Relaxed crystal structures

Hf4ZrN4 (C2/m), relaxed in r2SCAN:
{"group": "C2/m", "cell": {"a": 10.659, "b": 3.213, "c": 7.87, "beta": 120.03}, "sites": [["Zr", "2a", 0, 0, 0], ["Hf", "4i", 0.2007, 0, 0.799], ["Hf", "4i", 0.3967, 0, 0.6049], ["N", "4i", 0.202, 0, 0.3019], ["N", "4i", 0.3946, 0, 0.0965]]}

Hf5N4 (I4/m), no spin, relaxed in r2SCAN:
{"group": "I4/m", "cell": {"a": 7.105, "c": 4.582}, "sites": [["Hf", "8h", 0.1956, 0.3959, 0], ["Hf", "2a", 0, 0, 0], ["N", "8h", 0.0991, 0.6969, 0]]}

Hf5N4 (C2/m), no spin, relaxed in r2SCAN:
{"group": "C2/m", "cell": {"a": 10.597, "b": 3.195, "c": 7.86, "beta": 119.67}, "sites": [["Hf", "2a", 0, 0, 0], ["Hf", "4i", 0.1996, 0, 0.7976], ["Hf", "4i", 0.3961, 0, 0.6014], ["N", "4i", 0.1979, 0, 0.2961], ["N", "4i", 0.3972, 0, 0.0926]]}
